Relaxed structures: WSeTe on MoSe2

In the stack, the two sheets are strained by up to about 3% to share a cell.

The stack (Mo7Se21Te7W7), relaxed in r2SCAN+rVV10:
42
Lattice="8.9014 0 0 4.4507 7.7088 0 0 0 24.5258" pbc="T T F"
Se 3.814 0.734 7.018
Se 9.537 1.835 7.018
Se 6.358 2.937 7.018
Se 3.179 4.038 7.018
Se 8.901 5.139 7.017
Se 5.722 6.241 7.019
Se 11.445 7.342 7.018
Mo 0 0 8.66
Mo 5.721 1.101 8.659
Mo 2.544 2.203 8.659
Mo 8.266 3.302 8.658
Mo 5.088 4.405 8.659
Mo 10.809 5.507 8.658
Mo 7.629 6.608 8.659
Se 3.814 0.735 10.304
Se 9.542 1.836 10.299
Se 6.359 2.933 10.303
Se 3.181 4.042 10.299
Se 8.899 5.138 10.294
Se 5.722 6.238 10.303
Se 11.441 7.344 10.302
Te 5.398 0.905 14.028
Te 8.571 2.007 14.032
Te 2.852 3.102 14.032
Te 6.031 4.21 14.03
Te 9.214 5.31 14.037
Te 12.392 6.408 14.03
Te 6.669 7.513 14.029
W 0.31 0.17 15.912
W 3.49 1.27 15.913
W 6.667 2.374 15.913
W 9.847 3.473 15.915
W 4.125 4.575 15.913
W 7.303 5.677 15.914
W 10.485 6.778 15.914
Se 5.397 0.904 17.547
Se 8.575 2.005 17.548
Se 2.853 3.106 17.547
Se 6.032 4.208 17.547
Se 9.211 5.31 17.548
Se 12.391 6.411 17.547
Se 6.668 7.511 17.547
